Relaxed crystal structures

Ba3H4S5 (P-3m1), relaxed in HSE06+D3:
{"group": "P-3m1", "cell": {"a": 4.751, "c": 15.542}, "sites": [["Ba", "1a", 0, 0, 0], ["Ba", "2d", "1/3", "2/3", 0.3872], ["H", "2d", "1/3", "2/3", 0.1795], ["H", "2d", "1/3", "2/3", 0.7937], ["S", "1b", 0, 0, 0.5], ["S", "2d", "1/3", "2/3", 0.0935], ["S", "2d", "1/3", "2/3", 0.7075]]}

BaHI (P4/nmm), relaxed in HSE06+D3:
{"group": "P4/nmm", "origin": 2, "cell": {"a": 4.639, "c": 7.591}, "sites": [["Ba", "2c", 0.25, 0.25, 0.1736], ["H", "2a", 0.75, 0.25, 0], ["I", "2c", 0.25, 0.25, 0.6575]]}

CaHI (P4/nmm), relaxed in HSE06+D3:
{"group": "P4/nmm", "origin": 2, "cell": {"a": 3.967, "c": 8.416}, "sites": [["Ca", "2c", 0.25, 0.25, 0.1412], ["H", "2a", 0.75, 0.25, 0], ["I", "2c", 0.25, 0.25, 0.6764]]}

AlHS (P3m1), relaxed in HSE06+D3:
{"group": "P3m1", "cell": {"a": 3.567, "c": 4.896}, "sites": [["Al", "1b", "1/3", "2/3", 0.21], ["H", "1b", "1/3", "2/3", 0.5299], ["S", "1c", "2/3", "1/3", 0.0075]]}

SiAsH (P3m1), relaxed in HSE06+D3:
{"group": "P3m1", "cell": {"a": 3.642, "c": 4.722}, "sites": [["Si", "1b", "1/3", "2/3", 0.217], ["H", "1b", "1/3", "2/3", 0.5306], ["As", "1c", "2/3", "1/3", -0.0053]]}

Si4CH3Br (P3), relaxed in HSE06+D3:
{"group": "P3", "cell": {"a": 3.839, "c": 11.136}, "sites": [["Br", "1a", 0, 0, 0], ["Si", "1a", 0, 0, 0.2002], ["Si", "1b", "1/3", "2/3", 0.2675], ["Si", "1b", "1/3", "2/3", 0.4771], ["Si", "1c", "2/3", "1/3", 0.547], ["C", "1c", "2/3", "1/3", 0.7168], ["H", "3d", 0.9157, 0.3052, 0.7524]]}

Si4CH3Cl (P3), relaxed in HSE06+D3:
{"group": "P3", "cell": {"a": 3.831, "c": 10.881}, "sites": [["Cl", "1a", 0, 0, 0], ["Si", "1a", 0, 0, 0.1903], ["Si", "1b", "1/3", "2/3", 0.2597], ["Si", "1b", "1/3", "2/3", 0.4741], ["Si", "1c", "2/3", "1/3", 0.546], ["C", "1c", "2/3", "1/3", 0.7197], ["H", "3d", 0.9158, 0.3046, 0.7561]]}

Si5H3Cl (P3), relaxed in HSE06+D3:
{"group": "P3", "cell": {"a": 3.879, "c": 11.479}, "sites": [["Cl", "1a", 0, 0, 0], ["Si", "1a", 0, 0, 0.1801], ["Si", "1b", "1/3", "2/3", 0.2445], ["Si", "1b", "1/3", "2/3", 0.4484], ["Si", "1c", "2/3", "1/3", 0.5141], ["Si", "1c", "2/3", "1/3", 0.7183], ["H", "3d", 0.0219, 0.3316, 0.7619]]}

SiAsH (Cmc21), relaxed in r2SCAN+rVV10:
{"group": "Cmc2_1", "cell": {"a": 3.678, "b": 11.651, "c": 4.908}, "sites": [["As", "4a", 0, 0.1398, 0], ["Si", "4a", 0, 0.3233, 0.2082], ["H", "4a", 0, 0.4172, 1.0024]]}

SiAsH (Cmc21), relaxed in HSE06+D3:
{"group": "Cmc2_1", "cell": {"a": 3.664, "b": 11.242, "c": 4.72}, "sites": [["As", "4a", 0, 0.1336, 0], ["Si", "4a", 0, 0.3254, 0.2004], ["H", "4a", 0, 0.4193, -0.0206]]}

SiSbH (Cmc21), relaxed in r2SCAN+rVV10:
{"group": "Cmc2_1", "cell": {"a": 4.013, "b": 12.208, "c": 5.134}, "sites": [["Sb", "4a", 0, 0.1284, 0], ["Si", "4a", 0, 0.3231, 0.2011], ["H", "4a", 0, 0.4071, -0.0115]]}

Si3H2S (C2/m), relaxed in HSE06+D3:
{"group": "C2/m", "cell": {"a": 20.057, "b": 3.865, "c": 5.664, "beta": 94.7}, "sites": [["Si", "4i", 0.0598, 0, 0.8839], ["Si", "4i", 0.619, 0, 0.8015], ["Si", "4i", 0.7199, 0, 0.0394], ["H", "4i", 0.6378, 0, 0.5535], ["H", "4i", 0.708, 0, 0.2953], ["S", "4i", 0.0431, 0, 0.2555]]}

Si3H2S (P21/m), relaxed in HSE06+D3:
{"group": "P2_1/m", "cell": {"a": 8.913, "b": 3.863, "c": 6.384, "beta": 102.81}, "sites": [["Si", "2e", 0.7991, 0.25, 0.9349], ["Si", "2e", 0.1418, 0.25, 0.2379], ["Si", "2e", 0.535, 0.25, 0.9193], ["S", "2e", 0.9074, 0.25, 0.2712], ["H", "2e", 0.2389, 0.25, 0.4589], ["H", "2e", 0.4552, 0.25, 0.6881]]}

Si3H2Se (C2/m), relaxed in r2SCAN+rVV10:
{"group": "C2/m", "cell": {"a": 20.242, "b": 3.898, "c": 6.074, "beta": 93.08}, "sites": [["Si", "4i", 0.0628, 0, 0.883], ["Si", "4i", 0.622, 0, 0.8046], ["Si", "4i", 0.7194, 0, 0.032], ["H", "4i", 0.6423, 0, 0.5723], ["H", "4i", 0.7026, 0, 0.2685], ["Se", "4i", 0.0453, 0, 0.2556]]}

SiAsH (P21/m), relaxed in r2SCAN+rVV10:
{"group": "P2_1/m", "cell": {"a": 9.832, "b": 3.71, "c": 6.37, "beta": 94.78}, "sites": [["Si", "2e", 0.932, 0.25, 0.0169], ["As", "2e", 0.8445, 0.25, 0.3531], ["Si", "2e", 0.3042, 0.25, 0.7164], ["As", "2e", 0.4252, 0.25, 0.0557], ["H", "2e", 0.8213, 0.25, 0.8418], ["H", "2e", 0.4031, 0.25, 0.5514]]}

SiAsH (P21/m), relaxed in HSE06+D3:
{"group": "P2_1/m", "cell": {"a": 9.341, "b": 3.707, "c": 6.118, "beta": 94.31}, "sites": [["Si", "2e", 0.9305, 0.25, 0.026], ["As", "2e", 0.8468, 0.25, 0.3807], ["Si", "2e", 0.3073, 0.25, 0.6982], ["As", "2e", 0.4214, 0.25, 0.0565], ["H", "2e", 0.8078, 0.25, 0.856], ["H", "2e", 0.4182, 0.25, 0.5371]]}
